Relaxed structures from a DFT study of Zn on Si's site in Si3N4 (P63/m)

They can include metastable forms and reference structures, such as a clean host or a free molecule. Learned potentials proposed many of the starting structures, and made any amorphous part.

A periodic cell (N96Si71Zn, charge -2), relaxed in DD-r2SCAN (24.8% exact exchange):
168
Lattice="0 -13.1054 0 11.3496 -6.5527 0 -3.7832 6.5527 11.5686" pbc="T T T"
N 8.65 -15.324 0.693
Si 5.393 -14.622 0.711
Si 9.989 -14.267 0.717
N 5.172 -12.892 0.716
N 8.927 -11.15 0.718
N 1.369 -11.141 0.718
Si -0.207 -10.447 0.725
Si 7.351 -10.437 0.716
N 0.018 -8.741 0.724
N 4.792 -8.702 0.716
N 7.56 -8.73 0.708
Si 1.589 -8.061 0.721
Si 9.141 -8.067 0.725
Si 6.19 -7.692 0.722
N 1.375 -6.353 0.71
N 8.981 -6.353 0.724
N 5.145 -4.617 0.719
Si 3.577 -3.895 0.731
N 1.009 -2.171 0.735
N 3.787 -2.19 0.695
Si 2.419 -1.156 0.74
N 6.279 -15.156 1.984
Si 7.787 -15.787 2.141
N 3.766 -10.893 2.126
N 6.546 -10.904 2.149
N 10.354 -17.509 2.172
N 2.351 -13.306 2.169
N 9.939 -13.322 2.167
Si 5.149 -11.945 2.184
Si 2.205 -11.595 2.167
Si 9.751 -11.605 2.17
Si 3.988 -9.205 2.163
N 2.418 -8.487 2.168
N 9.949 -8.539 2.165
N 6.17 -6.755 2.167
Si 1.359 -5.411 2.161
Si 8.957 -5.421 2.177
Si 5.992 -5.023 2.174
N -0.017 -4.375 2.165
N 2.769 -4.448 2.151
N 7.594 -4.403 2.176
Si 0.185 -2.662 2.174
N 8.59 -15.307 3.617
Zn 5.396 -14.67 3.615
Si 9.955 -14.273 3.617
N 5.158 -12.757 3.616
N 8.916 -11.159 3.616
N 1.38 -11.131 3.616
Si 7.333 -10.451 3.616
Si -0.201 -10.448 3.617
N -0.002 -8.74 3.614
N 4.79 -8.71 3.612
N 7.556 -8.739 3.619
Si 1.575 -8.057 3.611
Si 9.141 -8.084 3.621
Si 6.189 -7.696 3.614
N 9.002 -6.371 3.619
N 1.366 -6.349 3.612
N 5.141 -4.612 3.616
Si 3.547 -3.902 3.614
N 3.602 -2.265 3.614
N 0.915 -2.121 3.619
Si 2.381 -1.174 3.616
Si 5.149 -11.945 5.048
Si 2.204 -11.594 5.065
N 3.766 -10.893 5.104
N 6.546 -10.904 5.083
Si 3.987 -9.205 5.061
N 2.418 -8.486 5.052
N -1.412 -6.769 5.067
N 6.171 -6.755 5.061
Si 1.359 -5.41 5.064
Si 8.958 -5.422 5.06
Si -1.599 -5.053 5.062
Si 5.992 -5.024 5.056
N -0.017 -4.374 5.063
N 2.769 -4.447 5.076
N 7.595 -4.404 5.061
Si 0.185 -2.662 5.063
Si 7.788 -2.683 5.093
N -1.401 -1.987 5.079
N 2.351 -0.2 5.063
N -0.996 2.148 5.063
N 6.28 -2.05 5.246
N 8.65 -15.326 6.542
N 5.172 -12.892 6.516
N 1.368 -11.141 6.514
N 8.928 -11.149 6.514
Si -0.207 -10.446 6.51
Si 7.351 -10.439 6.516
N 0.016 -8.741 6.502
N 4.793 -8.703 6.507
N 7.561 -8.731 6.532
Si 1.588 -8.059 6.499
Si 9.141 -8.069 6.52
Si -1.362 -7.714 6.517
Si 6.19 -7.694 6.506
N 1.372 -6.351 6.513
N 8.983 -6.355 6.515
N 5.145 -4.618 6.512
Si 3.577 -3.894 6.496
N 1.008 -2.167 6.503
N 3.787 -2.189 6.532
Si 5.393 -1.517 6.519
Si 2.42 -1.155 6.493
Si 3.994 -9.212 7.95
N 2.421 -8.503 7.937
N -0.004 -4.364 7.95
Si 0.212 -2.659 7.949
N 2.378 -0.207 7.949
Si 5.153 -11.96 7.952
N 3.782 -10.917 7.968
N 6.551 -10.938 7.964
N -1.4 -6.758 7.96
N 6.174 -6.757 7.958
Si 1.37 -5.399 7.951
Si -1.584 -5.044 7.955
Si 5.982 -5.041 7.951
N 2.768 -4.389 7.951
N 7.565 -4.369 7.96
Si 7.776 -2.655 7.96
N -1.368 -1.964 7.961
N 6.209 -1.943 8.003
Si -2.409 1.153 7.952
Si 2.201 1.51 7.953
N -1.007 2.157 7.957
Si 7.357 -10.448 9.405
N 0.003 -8.737 9.383
N 4.805 -8.721 9.39
N 7.571 -8.739 9.409
Si 1.586 -8.056 9.38
Si -1.373 -7.705 9.408
Si 6.194 -7.705 9.399
N 1.391 -6.341 9.391
N -2.414 -4.595 9.401
N 5.148 -4.598 9.4
Si 3.572 -3.89 9.394
N 1.016 -2.163 9.395
N 3.786 -2.183 9.408
Si -2.199 -1.51 9.403
Si 5.37 -1.504 9.417
Si 2.415 -1.147 9.394
N -2.384 0.205 9.397
N 5.176 0.211 9.412
N 1.368 1.958 9.4
Si -0.207 2.661 9.402
N -2.763 4.381 9.415
N 3.78 -10.917 10.849
N 6.559 -10.948 10.848
Si 3.992 -9.205 10.844
N 2.425 -8.493 10.795
N 6.171 -6.759 10.843
Si -1.581 -5.045 10.849
Si 5.981 -5.043 10.845
N -0.001 -4.365 10.829
N 2.766 -4.382 10.837
N 7.563 -4.368 10.845
Si 0.214 -2.661 10.842
N -1.361 -1.953 10.844
N 2.387 -0.202 10.839
Si -2.411 1.152 10.843
Si 2.199 1.514 10.848
N -1.013 2.16 10.843
Si 5.153 -11.95 10.853
N -1.406 -6.761 10.852
Si 1.372 -5.408 10.85
Si 7.777 -2.659 10.856
N 6.198 -1.963 10.86

A periodic cell (N96Si71Zn, charge -1, net moment 1 μB), relaxed in r2SCAN:
168
Lattice="0 -13.173 0 11.4081 -6.5865 0 -3.8027 6.5865 11.6245" pbc="T T T"
N 8.626 -15.356 0.738
Si 5.396 -14.689 0.727
Si 10.026 -14.327 0.724
N 5.202 -12.967 0.729
N 1.367 -11.209 0.728
Si -0.215 -10.499 0.73
Si 7.394 -10.505 0.728
N -0.001 -8.786 0.743
N 4.815 -8.756 0.726
N 7.607 -8.785 0.722
Si 1.587 -8.104 0.725
Si 9.194 -8.105 0.729
Si 6.225 -7.747 0.722
N 1.408 -6.375 0.718
N 9.006 -6.381 0.737
N 5.18 -4.613 0.719
Si 3.595 -3.913 0.723
N 1.017 -2.179 0.724
N 3.805 -2.197 0.727
Si 2.423 -1.159 0.73
N 8.976 -11.217 0.766
N 10.386 -17.586 2.185
Si 7.814 -15.848 2.187
N 6.233 -15.137 2.18
N 2.39 -13.381 2.18
N 10.003 -13.387 2.189
Si 5.181 -12.014 2.18
Si 2.209 -11.655 2.176
Si 9.811 -11.664 2.195
N 3.798 -10.975 2.172
N 6.581 -10.997 2.187
Si 4.012 -9.258 2.176
N 2.426 -8.551 2.178
N 10.033 -8.551 2.182
N 6.203 -6.799 2.172
Si 1.382 -5.429 2.173
Si 8.983 -5.432 2.187
Si 6.01 -5.077 2.169
N -0.004 -4.392 2.169
N 2.781 -4.408 2.168
N 7.602 -4.392 2.2
Si 0.206 -2.674 2.178
N 8.624 -15.354 3.641
Si 5.392 -14.689 3.632
Si 10.029 -14.334 3.636
N 5.201 -12.967 3.629
N 1.375 -11.199 3.626
N 8.975 -11.211 3.645
Si -0.21 -10.499 3.634
Si 7.392 -10.501 3.635
N 0.002 -8.786 3.639
N 4.822 -8.765 3.625
N 7.606 -8.786 3.621
Si 1.592 -8.103 3.632
Si 9.193 -8.106 3.635
Si 6.225 -7.74 3.636
N 1.402 -6.379 3.625
N 9.013 -6.377 3.643
N 5.172 -4.63 3.596
Si 3.591 -3.916 3.63
N 1.012 -2.172 3.627
N 3.803 -2.195 3.629
Si 2.419 -1.159 3.634
Si 5.184 -12.024 5.086
Si 2.219 -11.65 5.073
N 3.806 -10.983 5.065
N 6.589 -11.014 5.085
Si 4.017 -9.266 5.079
N 2.433 -8.551 5.08
N -1.393 -6.793 5.083
N 6.21 -6.802 5.082
Si 1.367 -5.421 5.076
Si 8.99 -5.43 5.099
Si -1.6 -5.072 5.092
Si 5.975 -5.073 5.086
N -0.019 -4.389 5.084
N 2.715 -4.358 5.053
N 7.603 -4.387 5.144
Si 0.208 -2.675 5.082
Si 7.806 -2.663 5.095
N -1.374 -1.971 5.08
N 6.234 -1.944 5.083
N 2.374 -0.2 5.078
N -1.012 2.18 5.092
N 5.091 -4.525 6.368
N 8.629 -15.307 6.532
N 5.204 -12.969 6.54
N 1.404 -11.18 6.524
N 8.976 -11.229 6.547
Si -0.179 -10.493 6.533
Si 7.397 -10.512 6.538
N 0.017 -8.776 6.54
N 4.827 -8.795 6.521
N 7.621 -8.813 6.498
Si 1.61 -8.092 6.538
Si 9.191 -8.122 6.536
Si -1.357 -7.732 6.538
N 1.413 -6.37 6.533
N 9.049 -6.388 6.54
Si 3.568 -3.887 6.51
N 1 -2.163 6.537
N 3.77 -2.16 6.542
Si 5.373 -1.53 6.538
Si 2.398 -1.135 6.54
Si 6.232 -7.759 6.555
Si 5.185 -12.022 7.994
N 3.811 -10.975 7.992
N 6.591 -11.007 7.995
Si 4.034 -9.256 7.992
N 2.446 -8.542 7.992
N 6.242 -6.933 7.993
N -1.385 -6.793 7.995
Si 1.396 -5.415 7.991
Si -1.587 -5.072 7.996
Zn 5.938 -5.038 7.993
N -0.002 -4.39 7.991
N 2.767 -4.375 7.991
N 7.763 -4.324 7.993
Si 0.204 -2.675 7.991
Si 7.833 -2.596 7.994
N -1.385 -1.983 7.992
N 6.232 -1.951 7.993
N 2.355 -0.183 7.989
Si -2.333 1.134 7.992
Si 2.221 1.538 7.988
N -0.93 2.144 7.991
N 0.017 -8.775 9.447
Si 1.611 -8.092 9.445
Si 6.231 -7.759 9.43
N 1.412 -6.37 9.448
N -2.433 -4.642 9.445
N 1 -2.162 9.443
N 3.77 -2.161 9.437
Si -2.217 -1.535 9.448
Si 5.373 -1.531 9.448
Si 2.398 -1.136 9.439
N -2.36 0.199 9.444
N 5.205 0.204 9.448
Si -0.178 2.68 9.448
Si 7.396 -10.512 9.451
N 4.827 -8.796 9.465
N 7.62 -8.813 9.489
Si -1.357 -7.731 9.452
Si 3.568 -3.888 9.473
N 1.405 1.993 9.451
N -2.779 4.453 9.457
N 5.092 -4.524 9.618
N 7.603 -4.387 10.844
Si 5.184 -12.026 10.903
N 3.807 -10.984 10.921
N 6.589 -11.014 10.906
Si 4.017 -9.268 10.906
N 2.434 -8.551 10.903
N -1.395 -6.791 10.908
N 6.209 -6.802 10.903
Si 1.365 -5.42 10.905
Si -1.6 -5.07 10.901
Si 5.975 -5.073 10.901
N -0.02 -4.388 10.896
N 2.715 -4.36 10.928
Si 0.208 -2.675 10.898
Si 7.806 -2.662 10.893
N -1.376 -1.971 10.904
N 6.235 -1.943 10.903
N 2.378 -0.201 10.9
Si -2.417 1.158 10.886
Si 2.22 1.521 10.901
N -1.012 2.182 10.889

A periodic cell (N96Si71Zn, charge -2), relaxed in r2SCAN:
168
Lattice="0 -13.173 0 11.4081 -6.5865 0 -3.8027 6.5865 11.6245" pbc="T T T"
N 8.693 -15.401 0.696
Si 5.421 -14.697 0.716
Si 10.04 -14.34 0.721
N 5.199 -12.959 0.721
N 1.375 -11.199 0.721
N 8.973 -11.208 0.722
Si -0.208 -10.501 0.729
Si 7.389 -10.491 0.72
N 0.017 -8.786 0.728
N 7.599 -8.775 0.711
N 4.817 -8.746 0.72
Si 1.597 -8.103 0.724
Si 9.188 -8.108 0.729
Si 6.222 -7.732 0.725
N 1.383 -6.386 0.714
N 9.027 -6.385 0.727
N 5.171 -4.641 0.722
Si 3.595 -3.915 0.735
N 1.015 -2.181 0.739
N 3.807 -2.201 0.7
Si 2.432 -1.162 0.744
N 6.31 -15.231 1.998
N 3.786 -10.95 2.137
N 10.407 -17.6 2.182
Si 7.826 -15.867 2.152
N 2.363 -13.374 2.181
N 9.99 -13.39 2.177
Si 5.176 -12.007 2.196
Si 2.216 -11.655 2.178
Si 9.801 -11.666 2.18
N 6.58 -10.961 2.16
Si 4.008 -9.253 2.174
N 10.001 -8.583 2.175
N 2.431 -8.53 2.179
N 6.202 -6.789 2.178
Si 1.367 -5.439 2.172
Si 9.003 -5.448 2.188
Si 6.022 -5.049 2.185
N 2.784 -4.471 2.162
N -0.016 -4.398 2.176
N 7.633 -4.425 2.187
Si 0.186 -2.676 2.185
N 8.634 -15.384 3.634
Zn 5.423 -14.745 3.633
Si 10.006 -14.347 3.634
N 5.186 -12.826 3.634
N 1.386 -11.189 3.634
N 8.961 -11.217 3.633
Si -0.202 -10.502 3.635
Si 7.371 -10.505 3.634
N -0.002 -8.785 3.631
N 4.815 -8.754 3.63
N 7.596 -8.784 3.636
Si 1.583 -8.098 3.628
Si 9.188 -8.125 3.638
Si 6.22 -7.736 3.632
N 1.374 -6.382 3.63
N 9.049 -6.403 3.636
N 5.166 -4.636 3.633
Si 3.565 -3.921 3.631
N 3.625 -2.275 3.631
N 0.921 -2.132 3.636
Si 2.394 -1.181 3.634
Si 5.176 -12.007 5.071
Si 2.216 -11.654 5.089
N 6.58 -10.962 5.107
N 3.786 -10.949 5.128
Si 4.008 -9.252 5.086
N 2.43 -8.53 5.076
N -1.42 -6.804 5.091
N 6.203 -6.79 5.086
Si 1.366 -5.438 5.088
Si 9.004 -5.449 5.084
Si -1.607 -5.079 5.087
Si 6.023 -5.05 5.081
N 2.784 -4.47 5.1
N -0.017 -4.397 5.088
N 7.633 -4.426 5.085
Si 0.187 -2.676 5.087
Si 7.826 -2.695 5.117
N -1.407 -1.996 5.103
N 2.363 -0.201 5.087
N -1.001 2.159 5.087
N 6.311 -2.058 5.267
N 5.199 -12.959 6.547
N 1.374 -11.199 6.546
N 8.973 -11.207 6.545
Si -0.208 -10.5 6.541
Si 7.39 -10.493 6.547
N 0.016 -8.786 6.533
N 4.818 -8.747 6.538
Si 1.596 -8.101 6.53
Si -1.369 -7.754 6.548
Si 6.222 -7.733 6.537
N 1.38 -6.384 6.545
N 9.03 -6.388 6.546
N 5.171 -4.642 6.544
Si 3.595 -3.914 6.528
N 1.014 -2.178 6.534
Si 5.421 -1.524 6.549
Si 2.433 -1.16 6.525
N 8.693 -15.404 6.574
N 7.6 -8.776 6.564
Si 9.188 -8.11 6.551
N 3.807 -2.201 6.562
Si 5.18 -12.022 7.99
N 3.801 -10.973 8.006
N 6.584 -10.995 8.002
Si 4.015 -9.259 7.988
N 2.434 -8.546 7.976
N -1.408 -6.793 7.999
N 6.205 -6.791 7.996
Si 1.377 -5.427 7.99
Si -1.593 -5.07 7.993
Si 6.013 -5.067 7.99
N -0.004 -4.387 7.989
N 2.782 -4.412 7.989
N 7.604 -4.391 7.998
Si 0.213 -2.673 7.988
Si 7.816 -2.668 7.999
N -1.375 -1.973 7.999
N 6.241 -1.953 8.041
N 2.39 -0.207 7.988
Si -2.422 1.159 7.991
Si 2.212 1.518 7.991
N -1.012 2.167 7.996
Si 7.395 -10.502 9.45
N 0.003 -8.782 9.429
N 4.829 -8.765 9.436
Si 1.595 -8.097 9.426
Si 6.226 -7.744 9.444
N 1.399 -6.374 9.437
N -2.427 -4.619 9.446
N 5.174 -4.622 9.445
Si 3.59 -3.91 9.439
N 1.021 -2.173 9.441
Si -2.21 -1.518 9.448
Si 2.427 -1.153 9.44
N -2.395 0.206 9.443
N 1.375 1.968 9.445
Si -0.208 2.675 9.447
N 7.609 -8.784 9.454
Si -1.38 -7.744 9.453
N 3.805 -2.195 9.453
Si 5.398 -1.512 9.462
N 5.203 0.212 9.457
N -2.777 4.405 9.46
N 2.438 -8.537 10.849
Si 5.18 -12.012 10.905
N 3.8 -10.973 10.902
N 6.592 -11.005 10.9
Si 4.012 -9.253 10.896
N -1.413 -6.795 10.904
N 6.202 -6.793 10.895
Si 1.379 -5.436 10.903
Si -1.589 -5.071 10.901
Si 6.012 -5.07 10.897
N -0.001 -4.387 10.882
N 2.78 -4.405 10.889
N 7.602 -4.39 10.897
Si 0.215 -2.675 10.895
Si 7.817 -2.673 10.909
N -1.368 -1.963 10.896
N 6.231 -1.972 10.913
N 2.398 -0.203 10.891
Si -2.424 1.158 10.895
Si 2.21 1.522 10.901
N -1.018 2.17 10.896
